Relaxed surfaces of NbPdNi2 (P21/m)

Miller indices refer to the conventional cell with roughly a = 4.7 Å, b = 5.3 Å, c = 12.9 Å, beta = 91.8°. A slab's termination, or an adsorbate's site, needn't be the most stable one. Unless it was free, the lattice is the bulk crystal's, which may come from another functional.

A (001) slab (6 Nb, 12 Ni and 6 Pd atoms), relaxed in RPBE:
24
Lattice="4.7405 0 0 0 5.3743 0 0 0 25.5001" pbc="T T F"
Pd 0.772 4.031 7.237
Pd 3.14 2.691 7.417
Pd 3.14 5.37 7.417
Nb 0.769 1.344 7.649
Ni 2.219 1.344 9.638
Ni 4.669 2.69 9.648
Nb 2.231 4.031 9.573
Ni 4.669 5.372 9.648
Nb 3.808 1.344 11.728
Ni 1.429 2.696 11.711
Ni 3.763 4.031 11.701
Ni 1.429 5.366 11.711
Ni 2.923 0.009 13.789
Ni 0.589 1.344 13.799
Ni 2.923 2.678 13.789
Nb 0.544 4.031 13.772
Ni 4.424 0.003 15.852
Nb 2.122 1.344 15.927
Ni 4.424 2.684 15.852
Ni 2.133 4.031 15.862
Nb 3.583 4.031 17.851
Pd 1.212 0.004 18.083
Pd 1.212 2.683 18.083
Pd 3.58 1.344 18.263

A (001) slab with C added as an adsorbate (1 C, 12 Nb, 24 Ni and 12 Pd atoms), relaxed in RPBE with the first 24 atoms held:
49
Lattice="4.7405 5.3743 0 -4.7405 5.3743 0 0 0 25.5001" pbc="T T F"
Pd 0.772 4.031 5.987
Pd 0.772 9.405 5.987
Pd -1.601 2.691 6.167
Pd -1.601 5.37 6.167
Pd 3.14 5.37 6.167
Pd -1.601 8.065 6.167
Nb 0.769 1.344 6.399
Nb 0.769 6.718 6.399
Nb -2.51 4.031 8.323
Nb 2.231 4.031 8.323
Ni -0.072 2.69 8.398
Ni -0.072 5.372 8.398
Ni 4.669 5.372 8.398
Ni -2.521 6.718 8.388
Ni 2.219 6.718 8.388
Ni -0.072 8.064 8.398
Nb -0.932 1.344 10.478
Ni 1.429 2.696 10.461
Ni -0.978 4.031 10.451
Ni -3.311 5.366 10.461
Ni 1.429 5.366 10.461
Nb -0.932 6.718 10.478
Ni 1.429 8.07 10.461
Ni -0.978 9.405 10.451
Ni 0.594 1.332 12.541
Ni -1.827 2.689 12.544
Nb 0.537 4.031 12.509
Ni -1.827 5.373 12.544
Ni 2.923 5.383 12.546
Ni 0.594 6.73 12.541
Ni -1.818 8.053 12.546
Nb 0.554 9.405 12.533
Ni -0.301 2.636 14.556
Ni 2.094 4.031 14.614
Ni -0.301 5.425 14.556
Ni 4.43 5.369 14.625
Ni -0.311 8.067 14.625
Ni -2.628 4.031 14.657
Nb -2.627 6.711 14.663
Nb 2.113 6.725 14.663
Nb -0.998 4.031 16.632
Nb 3.535 4.031 16.596
Pd 1.244 2.664 16.861
Pd 1.244 5.398 16.861
Pd -1.153 1.347 16.955
Pd -3.591 5.372 16.966
Pd -1.153 6.715 16.955
Pd 1.149 8.063 16.966
C -2.531 4.031 17.937

A (001) slab with C added as an adsorbate (1 C, 12 Nb, 24 Ni and 12 Pd atoms), relaxed in RPBE with the first 24 atoms held:
49
Lattice="4.7405 5.3743 0 -4.7405 5.3743 0 0 0 25.5001" pbc="T T F"
Pd 0.772 4.031 5.987
Pd 0.772 9.405 5.987
Pd -1.601 2.691 6.167
Pd -1.601 5.37 6.167
Pd 3.14 5.37 6.167
Pd -1.601 8.065 6.167
Nb 0.769 1.344 6.399
Nb 0.769 6.718 6.399
Nb -2.51 4.031 8.323
Nb 2.231 4.031 8.323
Ni -0.072 2.69 8.398
Ni -0.072 5.372 8.398
Ni 4.669 5.372 8.398
Ni -2.521 6.718 8.388
Ni 2.219 6.718 8.388
Ni -0.072 8.064 8.398
Nb -0.932 1.344 10.478
Ni 1.429 2.696 10.461
Ni -0.978 4.031 10.451
Ni -3.311 5.366 10.461
Ni 1.429 5.366 10.461
Nb -0.932 6.718 10.478
Ni 1.429 8.07 10.461
Ni -0.978 9.405 10.451
Ni -1.81 2.685 12.54
Nb 0.55 4.027 12.532
Ni -1.817 5.379 12.55
Ni 2.926 5.376 12.536
Ni 0.585 6.712 12.548
Ni -1.819 8.055 12.544
Nb 0.542 9.403 12.524
Ni 0.595 1.36 12.551
Ni 4.483 5.407 14.549
Ni -0.279 2.691 14.631
Ni -2.634 4.022 14.62
Ni 2.113 4.022 14.603
Ni -0.322 5.383 14.633
Ni -0.299 8.068 14.591
Nb -2.604 6.716 14.682
Nb 2.118 6.709 14.652
Nb -1.15 4.017 16.633
Nb -1.13 9.452 16.709
Pd -3.513 5.339 16.832
Pd 1.243 5.337 16.819
Pd 1.236 8.034 16.828
Pd -1.154 1.336 16.946
Pd 1.161 2.64 16.979
Pd -1.092 6.62 17.11
C -1.914 8.18 18.028

A (001) slab with O added as an adsorbate (12 Nb, 24 Ni, 1 O and 12 Pd atoms), relaxed in RPBE with the first 24 atoms held:
49
Lattice="4.7405 5.3743 0 -4.7405 5.3743 0 0 0 25.5001" pbc="T T F"
Pd 0.772 4.031 5.987
Pd 0.772 9.405 5.987
Pd -1.601 2.691 6.167
Pd -1.601 5.37 6.167
Pd 3.14 5.37 6.167
Pd -1.601 8.065 6.167
Nb 0.769 1.344 6.399
Nb 0.769 6.718 6.399
Nb -2.51 4.031 8.323
Nb 2.231 4.031 8.323
Ni -0.072 2.69 8.398
Ni -0.072 5.372 8.398
Ni 4.669 5.372 8.398
Ni -2.521 6.718 8.388
Ni 2.219 6.718 8.388
Ni -0.072 8.064 8.398
Nb -0.932 1.344 10.478
Ni 1.429 2.696 10.461
Ni -0.978 4.031 10.451
Ni -3.311 5.366 10.461
Ni 1.429 5.366 10.461
Nb -0.932 6.718 10.478
Ni 1.429 8.07 10.461
Ni -0.978 9.405 10.451
Ni -1.81 2.687 12.532
Nb 0.581 4.031 12.55
Ni -1.81 5.375 12.532
Ni 2.935 5.367 12.546
Ni -1.805 8.069 12.546
Ni 0.57 1.346 12.551
Ni 0.57 6.716 12.551
Nb 0.537 9.405 12.551
Ni -0.303 2.689 14.601
Ni -2.593 4.031 14.611
Ni 2.092 4.031 14.622
Ni -0.303 5.372 14.601
Ni 4.461 5.365 14.602
Nb -2.61 6.73 14.638
Nb 2.13 6.706 14.638
Ni -0.279 8.071 14.602
Nb -1.12 4.031 16.599
Pd 1.253 2.681 16.827
Pd -3.489 5.377 16.791
Pd 1.253 5.38 16.827
Pd 1.251 8.059 16.791
Pd -1.126 1.366 16.917
Pd -1.126 6.696 16.917
Nb -1.139 9.405 17.202
O -0.851 9.405 18.9

A (001) slab (12 Nb, 24 Ni and 12 Pd atoms), relaxed in RPBE with the first 24 atoms held:
48
Lattice="4.7405 5.3743 0 -4.7405 5.3743 0 0 0 25.5001" pbc="T T F"
Pd 0.772 4.031 5.987
Pd 0.772 9.405 5.987
Pd -1.601 2.691 6.167
Pd -1.601 5.37 6.167
Pd 3.14 5.37 6.167
Pd -1.601 8.065 6.167
Nb 0.769 1.344 6.399
Nb 0.769 6.718 6.399
Nb -2.51 4.031 8.323
Nb 2.231 4.031 8.323
Ni -0.072 2.69 8.398
Ni -0.072 5.372 8.398
Ni 4.669 5.372 8.398
Ni -2.521 6.718 8.388
Ni 2.219 6.718 8.388
Ni -0.072 8.064 8.398
Nb -0.932 1.344 10.478
Ni 1.429 2.696 10.461
Ni -0.978 4.031 10.451
Ni -3.311 5.366 10.461
Ni 1.429 5.366 10.461
Nb -0.932 6.718 10.478
Ni 1.429 8.07 10.461
Ni -0.978 9.405 10.451
Ni 0.595 1.343 12.546
Ni -1.815 2.679 12.54
Nb 0.548 4.031 12.52
Ni -1.815 5.382 12.54
Ni 2.926 5.382 12.54
Ni 0.595 6.718 12.546
Ni -1.815 8.053 12.54
Nb 0.547 9.405 12.52
Ni -0.314 2.683 14.601
Ni -2.609 4.031 14.616
Ni 2.133 4.031 14.615
Ni -0.314 5.378 14.601
Ni 4.428 5.379 14.601
Ni -0.312 8.057 14.601
Nb -2.615 6.717 14.677
Nb 2.125 6.719 14.677
Nb -1.145 4.031 16.596
Nb -1.144 9.405 16.595
Pd 1.224 2.683 16.839
Pd -3.515 5.378 16.839
Pd 1.224 5.378 16.839
Pd 1.226 8.058 16.839
Pd -1.148 1.343 17.006
Pd -1.148 6.719 17.006
